Relaxed surfaces of W2Mn3Si (P63/mmc)

Miller indices refer to the conventional cell with roughly a = 4.8 Å, c = 7.7 Å. A slab's termination, or an adsorbate's site, needn't be the most stable one. Unless it was free, the lattice is the bulk crystal's, which may come from another functional.

A (0001) slab (12 Mn, 4 Si and 8 W atoms, net moment 2.5 μB), relaxed in RPBE with the first 12 atoms held:
24
Lattice="4.8044 0 0 -2.4022 4.1608 0 0 0 28.8375" pbc="T T F"
Mn 0 1.404 6.195
Mn -1.187 3.459 6.195
Mn 1.187 3.459 6.195
W 2.402 1.387 7.526
Si 0 0 8.106
W 0 2.774 8.556
Mn 1.233 0.712 10.009
Mn 3.571 0.712 10.009
Mn 2.402 2.737 10.009
W 0 2.774 11.466
Si 0 0 11.953
W 2.402 1.387 12.44
Mn 0 1.426 13.896
Mn -1.167 3.448 13.896
Mn 1.167 3.448 13.896
W 2.402 1.387 15.344
Si 0 0 15.815
W 0 2.774 16.372
Mn 1.2 0.693 17.772
Mn 3.604 0.693 17.772
Mn 2.402 2.775 17.772
W 0 2.774 19.168
W 2.402 1.387 19.789
Si 0 0 19.904

A (0001) slab (12 Mn, 4 Si and 8 W atoms, net moment 2.7 μB), relaxed in RPBE with the first 12 atoms held:
24
Lattice="4.8044 0 0 -2.4022 4.1608 0 0 0 28.8375" pbc="T T F"
Si 0 0 6.428
W 2.402 1.387 6.545
W 0 2.774 7.183
Mn 1.202 0.694 8.556
Mn 3.603 0.694 8.556
Mn 2.402 2.773 8.556
W 0 2.774 10.009
Si 0 0 10.496
W 2.402 1.387 10.982
Mn 0 1.424 12.44
Mn -1.169 3.449 12.44
Mn 1.169 3.449 12.44
W 2.402 1.387 13.905
Si 0 0 14.384
W 0 2.774 14.866
Mn 1.239 0.715 16.323
Mn 3.566 0.715 16.323
Mn 2.402 2.73 16.323
W 0 2.774 17.776
Si 0 0 18.224
W 2.402 1.387 18.808
Mn 0 1.403 20.139
Mn -1.187 3.459 20.139
Mn 1.187 3.459 20.139

A (0001) slab with H added as an adsorbate (1 H, 36 Mn, 12 Si and 24 W atoms, net moment 0.5 μB), relaxed in RPBE with the first 36 atoms held:
73
Lattice="0 8.3215 0 -7.2067 4.1608 0 0 0 28.8375" pbc="T T F"
Si 0 0 6.428
Si -2.402 4.161 6.428
Si -4.804 8.322 6.428
W -2.402 1.387 6.545
W -4.804 5.548 6.545
W 0 5.548 6.545
W -4.804 2.774 7.183
W 0 2.774 7.183
W -2.402 6.935 7.183
Mn -1.202 0.694 8.556
Mn -2.402 2.773 8.556
Mn -6.005 4.855 8.556
Mn -3.604 4.855 8.556
Mn -1.2 4.855 8.556
Mn -4.804 6.934 8.556
Mn 0 6.934 8.556
Mn -6.006 9.015 8.556
Mn -3.603 9.015 8.556
W -4.804 2.774 10.009
W 0 2.774 10.009
W -2.402 6.935 10.009
Si 0 0 10.496
Si -2.402 4.161 10.496
Si -4.804 8.322 10.496
W -2.402 1.387 10.982
W -4.804 5.548 10.982
W 0 5.548 10.982
Mn 0 1.424 12.44
Mn -5.974 3.449 12.44
Mn -3.635 3.449 12.44
Mn -1.169 3.449 12.44
Mn -2.402 5.584 12.44
Mn -6.037 7.61 12.44
Mn -3.571 7.61 12.44
Mn -1.233 7.61 12.44
Mn -4.804 9.745 12.44
W -2.401 1.386 13.902
W -4.802 5.543 13.902
W -7.202 9.708 13.902
Si -0.001 0 14.385
Si -2.4 4.158 14.389
Si -4.801 8.321 14.389
W -4.803 2.773 14.861
W -0.002 2.777 14.86
W -2.406 6.935 14.86
Mn -1.241 0.716 16.317
Mn -2.406 2.728 16.332
Mn -5.969 4.877 16.322
Mn -3.641 4.876 16.319
Mn -1.168 4.877 16.334
Mn -4.807 6.894 16.334
Mn -0.001 6.891 16.322
Mn -6.043 9.036 16.319
Mn -3.565 9.041 16.332
W -4.821 2.784 17.733
W -0.005 2.767 17.752
W -2.399 6.943 17.752
Si -0.018 0.01 18.219
Si -2.418 4.158 18.234
Si -4.81 8.336 18.234
W -2.405 1.389 18.84
W -0.013 5.537 18.79
W -4.802 5.564 18.79
Mn -5.942 3.431 20.098
Mn -1.157 3.431 20.146
Mn -3.55 7.608 20.146
Mn -3.624 3.513 20.238
Mn -7.147 5.535 20.177
Mn -2.42 5.566 20.176
Mn -6.03 7.634 20.176
Mn -1.16 7.583 20.177
Mn -4.855 9.704 20.238
H -3.134 1.809 20.659

A (0001) slab with H added as an adsorbate (1 H, 36 Mn, 12 Si and 24 W atoms, net moment 7.2 μB), relaxed in RPBE with the first 36 atoms held:
73
Lattice="0 8.3215 0 -7.2067 4.1608 0 0 0 28.8375" pbc="T T F"
Si 0 0 6.428
Si -2.402 4.161 6.428
Si -4.804 8.322 6.428
W -2.402 1.387 6.545
W -4.804 5.548 6.545
W 0 5.548 6.545
W -4.804 2.774 7.183
W 0 2.774 7.183
W -2.402 6.935 7.183
Mn -1.202 0.694 8.556
Mn -2.402 2.773 8.556
Mn -6.005 4.855 8.556
Mn -3.604 4.855 8.556
Mn -1.2 4.855 8.556
Mn -4.804 6.934 8.556
Mn 0 6.934 8.556
Mn -6.006 9.015 8.556
Mn -3.603 9.015 8.556
W -4.804 2.774 10.009
W 0 2.774 10.009
W -2.402 6.935 10.009
Si 0 0 10.496
Si -2.402 4.161 10.496
Si -4.804 8.322 10.496
W -2.402 1.387 10.982
W -4.804 5.548 10.982
W 0 5.548 10.982
Mn 0 1.424 12.44
Mn -5.974 3.449 12.44
Mn -3.635 3.449 12.44
Mn -1.169 3.449 12.44
Mn -2.402 5.584 12.44
Mn -6.037 7.61 12.44
Mn -3.571 7.61 12.44
Mn -1.233 7.61 12.44
Mn -4.804 9.745 12.44
W -2.403 1.388 13.906
W -4.803 5.548 13.906
W 0 5.547 13.906
Si 0 0 14.386
Si -2.402 4.161 14.382
Si -4.804 8.322 14.382
W -4.809 2.776 14.862
W 0 2.769 14.862
W -2.398 6.937 14.862
Mn -1.236 0.714 16.33
Mn -2.404 2.729 16.316
Mn -5.97 4.875 16.33
Mn -3.641 4.878 16.316
Mn -1.161 4.875 16.316
Mn -4.802 6.89 16.316
Mn 0 6.894 16.33
Mn -6.045 9.036 16.316
Mn -3.565 9.039 16.316
W -4.8 2.771 17.766
W 0 2.779 17.766
W -2.407 6.932 17.766
Si 0 0 18.249
Si -2.402 4.161 18.211
Si -4.804 8.322 18.211
W -2.395 1.383 18.81
W -4.812 5.543 18.81
W 0 5.557 18.81
Mn -3.609 3.449 20.116
Mn -1.182 3.472 20.116
Mn -2.416 5.562 20.116
Mn -6.024 7.633 20.116
Mn -3.598 7.609 20.116
Mn -4.791 9.723 20.116
Mn 0 1.424 20.171
Mn -5.974 3.449 20.171
Mn -1.233 7.61 20.171
H 0 0 21.3

A (0001) slab with H added as an adsorbate (1 H, 36 Mn, 12 Si and 24 W atoms, net moment 7.4 μB), relaxed in RPBE with the first 36 atoms held:
73
Lattice="0 8.3215 0 -7.2067 4.1608 0 0 0 28.8375" pbc="T T F"
Si 0 0 6.428
Si -2.402 4.161 6.428
Si -4.804 8.322 6.428
W -2.402 1.387 6.545
W -4.804 5.548 6.545
W 0 5.548 6.545
W -4.804 2.774 7.183
W 0 2.774 7.183
W -2.402 6.935 7.183
Mn -1.202 0.694 8.556
Mn -2.402 2.773 8.556
Mn -6.005 4.855 8.556
Mn -3.604 4.855 8.556
Mn -1.2 4.855 8.556
Mn -4.804 6.934 8.556
Mn 0 6.934 8.556
Mn -6.006 9.015 8.556
Mn -3.603 9.015 8.556
W -4.804 2.774 10.009
W 0 2.774 10.009
W -2.402 6.935 10.009
Si 0 0 10.496
Si -2.402 4.161 10.496
Si -4.804 8.322 10.496
W -2.402 1.387 10.982
W -4.804 5.548 10.982
W 0 5.548 10.982
Mn 0 1.424 12.44
Mn -5.974 3.449 12.44
Mn -3.635 3.449 12.44
Mn -1.169 3.449 12.44
Mn -2.402 5.584 12.44
Mn -6.037 7.61 12.44
Mn -3.571 7.61 12.44
Mn -1.233 7.61 12.44
Mn -4.804 9.745 12.44
W -2.403 1.387 13.903
W -4.804 5.547 13.903
W 0.001 5.548 13.903
Si -0.001 0 14.383
Si -2.402 4.161 14.383
Si -4.804 8.321 14.383
W -4.804 2.774 14.875
W 0 2.774 14.86
W -2.402 6.935 14.86
Mn -1.24 0.716 16.322
Mn -2.403 2.729 16.319
Mn -5.967 4.875 16.319
Mn -3.642 4.875 16.319
Mn -1.163 4.876 16.322
Mn -4.804 6.89 16.322
Mn -6.043 9.038 16.319
Mn -3.566 9.038 16.319
Mn -7.205 11.051 16.319
W -4.804 2.774 17.789
W 0 2.774 17.76
W -2.402 6.935 17.76
Si -7.202 4.158 18.219
Si -2.407 4.158 18.219
Si -4.804 8.327 18.219
W -2.406 1.389 18.804
W -4.804 5.543 18.804
W -7.202 9.711 18.804
Mn -0.013 1.407 20.114
Mn -1.177 3.468 20.114
Mn -2.39 5.568 20.114
Mn -6.017 7.607 20.114
Mn -3.592 7.607 20.114
Mn -1.225 7.629 20.114
Mn -6.014 3.472 20.18
Mn -3.595 3.472 20.18
Mn -4.804 9.699 20.18
H -4.804 2.774 21.321

A (0001) slab with N added as an adsorbate (36 Mn, 1 N, 12 Si and 24 W atoms, net moment 5.7 μB), relaxed in RPBE with the first 36 atoms held:
73
Lattice="0 8.3215 0 -7.2067 4.1608 0 0 0 28.8375" pbc="T T F"
Si 0 0 6.428
Si -2.402 4.161 6.428
Si -4.804 8.322 6.428
W -2.402 1.387 6.545
W -4.804 5.548 6.545
W 0 5.548 6.545
W -4.804 2.774 7.183
W 0 2.774 7.183
W -2.402 6.935 7.183
Mn -1.202 0.694 8.556
Mn -2.402 2.773 8.556
Mn -6.005 4.855 8.556
Mn -3.604 4.855 8.556
Mn -1.2 4.855 8.556
Mn -4.804 6.934 8.556
Mn 0 6.934 8.556
Mn -6.006 9.015 8.556
Mn -3.603 9.015 8.556
W -4.804 2.774 10.009
W 0 2.774 10.009
W -2.402 6.935 10.009
Si 0 0 10.496
Si -2.402 4.161 10.496
Si -4.804 8.322 10.496
W -2.402 1.387 10.982
W -4.804 5.548 10.982
W 0 5.548 10.982
Mn 0 1.424 12.44
Mn -5.974 3.449 12.44
Mn -3.635 3.449 12.44
Mn -1.169 3.449 12.44
Mn -2.402 5.584 12.44
Mn -6.037 7.61 12.44
Mn -3.571 7.61 12.44
Mn -1.233 7.61 12.44
Mn -4.804 9.745 12.44
W -2.399 1.388 13.904
W -4.808 5.549 13.904
W 0 5.544 13.904
Si -2.403 4.161 14.385
Si -4.803 8.322 14.385
Si 0 8.32 14.385
W -4.804 2.773 14.861
W 0 2.773 14.869
W -2.402 6.934 14.861
Mn -1.238 0.716 16.323
Mn -2.401 2.729 16.323
Mn -5.969 4.877 16.323
Mn -3.642 4.876 16.326
Mn -1.163 4.874 16.323
Mn -4.806 6.89 16.323
Mn 0 6.889 16.326
Mn -6.044 9.035 16.323
Mn -3.564 9.037 16.326
W 0 2.773 17.771
W -2.402 6.934 17.761
W -4.805 11.094 17.761
Si -2.407 4.162 18.223
Si -4.8 8.323 18.223
Si 0 8.316 18.223
W -2.374 1.402 18.813
W 0 5.514 18.812
W -4.832 5.563 18.813
Mn -3.628 3.463 20.134
Mn -2.411 5.569 20.132
Mn -3.578 7.624 20.134
Mn -1.216 7.606 20.132
Mn -4.795 9.729 20.132
Mn -5.991 11.767 20.132
Mn 0 1.367 20.181
Mn -1.217 3.476 20.18
Mn -5.99 7.637 20.18
N 0 2.774 21.32

A (0001) slab with N added as an adsorbate (36 Mn, 1 N, 12 Si and 24 W atoms, net moment 7 μB), relaxed in RPBE with the first 36 atoms held:
73
Lattice="0 8.3215 0 -7.2067 4.1608 0 0 0 28.8375" pbc="T T F"
Si 0 0 6.428
Si -2.402 4.161 6.428
Si -4.804 8.322 6.428
W -2.402 1.387 6.545
W -4.804 5.548 6.545
W 0 5.548 6.545
W -4.804 2.774 7.183
W 0 2.774 7.183
W -2.402 6.935 7.183
Mn -1.202 0.694 8.556
Mn -2.402 2.773 8.556
Mn -6.005 4.855 8.556
Mn -3.604 4.855 8.556
Mn -1.2 4.855 8.556
Mn -4.804 6.934 8.556
Mn 0 6.934 8.556
Mn -6.006 9.015 8.556
Mn -3.603 9.015 8.556
W -4.804 2.774 10.009
W 0 2.774 10.009
W -2.402 6.935 10.009
Si 0 0 10.496
Si -2.402 4.161 10.496
Si -4.804 8.322 10.496
W -2.402 1.387 10.982
W -4.804 5.548 10.982
W 0 5.548 10.982
Mn 0 1.424 12.44
Mn -5.974 3.449 12.44
Mn -3.635 3.449 12.44
Mn -1.169 3.449 12.44
Mn -2.402 5.584 12.44
Mn -6.037 7.61 12.44
Mn -3.571 7.61 12.44
Mn -1.233 7.61 12.44
Mn -4.804 9.745 12.44
W -2.404 1.388 13.902
W -4.802 5.549 13.902
W 0 5.545 13.902
Si 0 0 14.389
Si -2.402 4.161 14.383
Si -4.804 8.322 14.383
W -4.809 2.776 14.86
W 0 2.769 14.86
W -2.398 6.937 14.86
Mn -1.236 0.713 16.335
Mn -2.403 2.728 16.316
Mn -5.971 4.874 16.335
Mn -3.643 4.877 16.316
Mn -1.161 4.877 16.316
Mn -4.804 6.889 16.316
Mn 0 6.895 16.335
Mn -6.045 9.038 16.316
Mn -3.564 9.038 16.316
W -4.795 2.768 17.758
W 0 2.785 17.758
W -2.412 6.929 17.758
Si -2.402 4.161 18.21
Si -4.804 8.322 18.21
Si 0 0 18.258
W -2.376 1.372 18.807
W -4.831 5.533 18.807
W 0 5.578 18.807
Mn -3.612 3.458 20.131
Mn -1.189 3.465 20.131
Mn -2.406 5.559 20.131
Mn -6.017 7.625 20.131
Mn -3.595 7.619 20.131
Mn -4.801 9.72 20.131
Mn 0 1.43 20.194
Mn -5.969 3.446 20.194
Mn -1.238 7.607 20.194
N 0 0 21.306
